Relaxed surfaces of Sc2MoO6 (P321)

Miller indices refer to the conventional cell with roughly a = 8.7 Å, c = 4.8 Å. A slab's termination, or an adsorbate's site, needn't be the most stable one. Unless it was free, the lattice is the bulk crystal's, which may come from another functional.

A (10-12) slab (15 Mo, 90 O and 30 Sc atoms), relaxed in r2SCAN+rVV10 with the first 47 atoms held:
135
Lattice="8.6945 0 0 0 15.791 0 0 0 25.8894" pbc="T T F"
O 7.248 13.438 10.977
O 2.999 4.075 11.204
O 5.737 4.143 11.183
Sc 1.29 0.013 11.352
O 3.059 11.237 11.417
Mo 4.347 15.54 11.43
O 8.542 4.042 11.456
Sc 2.752 7.404 11.511
O 5.788 10.985 11.496
O 0.167 11.325 11.643
O 4.515 1.573 11.981
O 1.441 1.913 12.128
Sc 7.099 5.494 12.113
O 7.406 1.661 12.207
O 4.195 8.857 12.168
Mo 0 13.149 12.194
Sc 5.637 12.885 12.273
O 1.39 8.755 12.441
O 7.346 8.823 12.42
O 2.901 15.251 12.647
O 5.626 14.975 12.734
O 8.653 14.981 12.745
Mo 0 2.859 12.945
Sc 3.191 2.859 12.945
Sc 1.767 10.754 12.945
O 8.653 6.528 13.144
O 2.901 6.257 13.242
O 5.626 6.534 13.155
O 1.39 12.753 13.448
O 7.346 12.685 13.469
Sc 5.637 8.623 13.617
O 7.406 4.056 13.682
Mo 0 8.359 13.695
O 4.195 12.652 13.721
Sc 7.099 0.223 13.776
O 1.441 3.804 13.762
O 4.515 4.145 13.909
O 0.167 10.183 14.246
O 8.542 1.676 14.433
O 5.788 10.523 14.393
Sc 2.752 14.105 14.379
Sc 1.29 5.704 14.538
Mo 4.347 5.968 14.459
O 3.059 10.272 14.472
O 2.999 1.642 14.685
O 5.737 1.574 14.707
O 7.248 8.07 14.913
O 8.475 12.217 6.336
O 8.189 1.102 6.963
O 1.251 10.017 7.239
O 5.064 0.919 7.302
O 2.116 0.274 7.522
O 4.291 7.919 7.564
Mo 0.365 11.474 7.722
O 1.317 7.037 7.93
O 7.354 7.365 7.874
Sc 2.563 8.52 7.902
Sc 7.024 3.897 8.122
O 6.409 14.044 8.101
Sc 6.58 0.194 8.154
Mo 0.725 1.062 8.231
O 5.575 5.153 8.525
O 1.607 12.52 8.46
Sc 3.721 1.233 8.561
O 8.518 4.936 8.633
O 2.911 4.791 8.732
Sc 5.552 7.208 8.82
O 1.615 2.472 8.918
O 7.646 11.265 8.942
O 7.345 2.248 9.099
Mo 8.615 7.109 9.104
O 4.634 2.834 9.33
O 4.359 11.382 9.257
Sc 6.149 12.708 9.31
O 0.105 0.025 9.545
O 0.174 8.8 9.705
O 5.809 9.092 9.847
Mo 4.214 4.641 9.891
O 3.052 8.918 9.884
O 5.479 0.301 10
Sc 1.238 4.407 9.954
Sc 2.834 12.658 10.054
O 2.945 0.041 10.162
O 4.316 6.448 10.421
O 7.297 6.609 10.393
O 1.331 6.367 10.488
Mo 4.384 9.991 10.578
Sc 6.134 2.263 10.724
Sc 7.576 9.967 10.733
O 4.524 13.675 10.695
O 1.332 13.712 10.967
O 1.332 7.796 14.923
Sc 6.134 3.455 15.166
O 4.524 7.833 15.194
Sc 7.576 11.542 15.156
Mo 4.384 11.517 15.312
O 1.331 15.141 15.402
O 7.297 14.899 15.496
O 4.316 15.06 15.468
O 2.945 5.676 15.727
Sc 2.834 8.85 15.835
Sc 1.238 1.31 15.936
O 5.479 5.416 15.889
Mo 4.214 1.077 15.999
O 5.809 12.416 16.043
O 3.052 12.59 16.005
O 0.174 12.708 16.184
O 0.105 5.692 16.344
O 4.634 2.884 16.559
Sc 6.149 8.8 16.579
O 4.359 10.127 16.632
O 7.345 3.469 16.79
Mo 8.615 14.399 16.785
O 7.646 10.243 16.948
O 1.615 3.245 16.971
Sc 5.552 14.3 17.069
O 2.911 0.926 17.158
O 8.518 0.781 17.256
Sc 3.721 4.484 17.329
O 5.575 0.564 17.364
O 1.607 8.988 17.429
Mo 0.725 4.655 17.658
Sc 6.58 5.523 17.735
Sc 7.024 1.82 17.768
O 6.409 7.464 17.789
Sc 2.563 12.988 17.987
O 7.354 14.143 18.016
O 1.317 14.471 17.959
Mo 0.365 10.034 18.167
O 4.291 13.589 18.326
O 2.116 5.443 18.367
O 5.064 4.799 18.587
O 1.251 11.491 18.65
O 8.189 4.615 18.926
O 8.475 9.291 19.554

A (10-12) slab (24 Mo, 144 O and 48 Sc atoms), relaxed in r2SCAN+rVV10 with the first 78 atoms held:
216
Lattice="8.6945 0 0 0 15.791 0 0 0 32.6854" pbc="T T F"
O 8.653 6.528 13.144
O 2.901 6.257 13.242
O 5.626 6.534 13.155
O 1.39 12.753 13.448
O 7.346 12.685 13.469
Sc 5.637 8.623 13.617
O 7.406 4.056 13.682
Mo 0 8.359 13.695
O 4.195 12.652 13.721
Sc 7.099 0.223 13.776
O 1.441 3.804 13.762
O 4.515 4.145 13.909
O 0.167 10.183 14.246
O 8.542 1.676 14.433
O 5.788 10.523 14.393
Sc 2.752 14.105 14.379
Sc 1.29 5.704 14.538
Mo 4.347 5.968 14.459
O 3.059 10.272 14.472
O 2.999 1.642 14.685
O 5.737 1.574 14.707
O 7.248 8.07 14.913
O 1.279 7.794 15
O 4.306 7.8 15.011
Sc 6.115 3.573 15.21
Mo 4.347 11.469 15.21
Sc 7.539 11.469 15.21
O 1.279 15.144 15.42
O 4.306 15.138 15.409
O 7.248 14.868 15.508
O 2.999 5.505 15.735
O 5.737 5.572 15.713
Sc 1.29 1.443 15.882
O 3.059 12.666 15.948
Mo 4.347 1.178 15.961
O 8.542 5.471 15.987
Sc 2.752 8.833 16.042
O 5.788 12.415 16.027
O 0.167 12.755 16.174
O 4.515 3.002 16.511
Sc 7.099 6.924 16.644
O 7.406 3.091 16.738
O 1.441 3.342 16.658
O 4.195 10.286 16.699
Mo 0 14.578 16.725
Sc 5.637 14.314 16.803
O 1.39 10.184 16.972
O 7.346 10.252 16.951
O 2.901 0.889 17.178
O 5.626 0.613 17.265
O 8.653 0.619 17.276
Mo 0 4.288 17.475
Sc 3.191 4.288 17.475
Sc 1.767 12.183 17.475
O 5.626 7.963 17.686
O 8.653 7.957 17.675
O 2.901 7.687 17.773
O 7.346 14.115 18
O 1.39 14.182 17.979
Sc 5.637 10.053 18.148
O 7.406 5.485 18.213
Mo 0 9.788 18.226
Sc 7.099 1.652 18.307
O 1.441 5.234 18.292
O 4.195 14.081 18.252
O 4.515 5.574 18.439
O 0.167 11.612 18.777
O 5.788 11.952 18.924
Sc 2.752 15.534 18.909
O 8.542 3.105 18.964
Mo 4.347 7.398 18.99
O 3.059 11.701 19.003
Sc 1.29 7.133 19.069
O 5.737 3.004 19.237
O 2.999 3.071 19.216
O 7.248 9.499 19.443
O 1.279 9.223 19.53
O 4.306 9.229 19.541
O 8.481 12.338 6.338
O 8.284 1.101 6.984
O 1.26 10.115 7.212
O 5.212 0.994 7.334
O 2.244 0.268 7.515
O 4.187 7.99 7.516
Mo 0.381 11.578 7.712
O 7.278 7.407 7.775
O 1.265 6.999 7.861
Sc 2.453 8.558 7.881
Sc 6.681 0.181 8.231
Mo 0.84 1.036 8.215
Sc 6.85 3.842 8.174
O 6.422 14.057 8.195
O 5.492 5.25 8.475
O 1.608 12.624 8.469
Sc 3.849 1.252 8.583
O 8.395 4.925 8.608
O 2.861 4.8 8.694
Sc 5.467 7.289 8.75
O 1.686 2.472 8.896
O 7.676 11.281 8.915
Mo 8.532 7.093 8.98
O 7.407 2.27 9.173
O 4.289 11.424 9.194
O 4.767 2.937 9.259
Sc 6.095 12.654 9.349
O 0.148 0.01 9.513
O 0.164 8.761 9.616
O 5.784 9.138 9.779
Sc 1.164 4.363 9.863
Mo 4.167 4.706 9.85
O 2.998 8.944 9.855
O 5.495 0.414 9.999
Sc 2.887 12.759 10.051
O 2.97 0.088 10.181
O 7.223 6.678 10.311
O 1.256 6.313 10.448
O 4.232 6.503 10.377
Mo 4.338 10.015 10.512
Sc 7.579 9.97 10.686
O 4.573 13.711 10.702
Sc 6.183 2.347 10.755
O 7.281 13.344 10.974
O 1.325 13.73 10.974
O 5.789 4.282 11.118
O 3.01 4.048 11.166
O 5.892 11.144 11.25
Sc 1.234 0 11.36
O 8.524 3.973 11.427
Sc 2.596 7.353 11.446
O 3.074 11.296 11.403
Mo 4.383 15.652 11.464
O 0.206 11.305 11.613
O 4.515 1.607 12.028
Sc 7.08 5.57 11.984
O 1.449 1.889 12.123
O 4.271 9.019 12.091
O 7.435 1.606 12.204
Mo 8.679 13.134 12.151
Sc 5.656 12.831 12.346
O 1.38 8.767 12.427
O 7.332 8.832 12.418
O 2.952 15.209 12.602
O 5.657 14.984 12.654
O 8.623 14.979 12.731
Mo 8.67 2.879 12.942
Sc 1.791 10.775 12.928
Sc 3.137 2.912 12.953
Sc 7.484 12.845 19.733
Mo 4.322 12.878 19.743
Sc 6.138 4.981 19.757
O 1.309 0.772 20.031
O 4.276 0.778 19.955
O 7.299 0.548 20.083
Sc 1.308 2.926 20.34
O 2.985 6.925 20.267
O 5.727 6.99 20.259
Mo 4.332 2.623 20.534
O 3.088 14.15 20.482
O 8.618 6.738 20.595
O 5.796 13.867 20.562
Sc 2.733 10.186 20.702
O 0.168 14.15 20.658
O 4.554 4.452 21.072
Mo 0.035 0.104 21.222
Sc 6.944 8.403 21.24
O 7.422 4.461 21.282
O 4.177 11.783 21.258
Sc 5.581 15.757 21.326
O 1.544 4.612 21.435
O 7.357 11.708 21.519
O 1.442 11.475 21.568
O 5.672 2.026 21.711
O 2.934 2.413 21.712
Sc 1.836 13.41 21.93
O 0.226 2.046 21.983
Sc 3.231 5.786 22
Mo 8.685 5.742 22.173
O 5.603 9.443 22.238
O 8.58 9.254 22.309
O 2.876 9.079 22.375
O 7.317 15.669 22.505
Sc 7.234 2.998 22.634
O 1.148 15.343 22.686
O 7.346 6.813 22.831
Mo 8.514 11.051 22.835
Sc 5.511 11.394 22.823
O 1.436 6.618 22.906
O 4.512 6.996 23.069
O 4.495 15.747 23.172
Sc 1.748 3.103 23.336
O 0.42 12.82 23.427
O 8.636 4.333 23.492
O 3.06 13.487 23.512
Mo 4.184 8.663 23.705
O 3.329 4.476 23.771
O 6.033 13.285 23.79
Sc 1.12 8.468 23.935
O 7.208 10.956 23.991
O 4.047 10.831 24.077
Sc 8.197 14.504 24.103
O 5.955 3.133 24.216
O 1.145 10.507 24.211
O 2.075 1.7 24.491
Sc 2.502 11.915 24.512
Mo 5.187 14.721 24.471
Sc 2.334 15.576 24.454
Sc 6.8 7.199 24.805
O 5.612 8.758 24.825
O 2.931 8.35 24.911
Mo 4.729 4.178 24.973
O 8.534 7.766 25.169
O 6.592 15.489 25.17
O 0.865 14.763 25.351
O 5.607 5.642 25.473
O 3.937 14.656 25.701
O 4.133 3.418 26.347
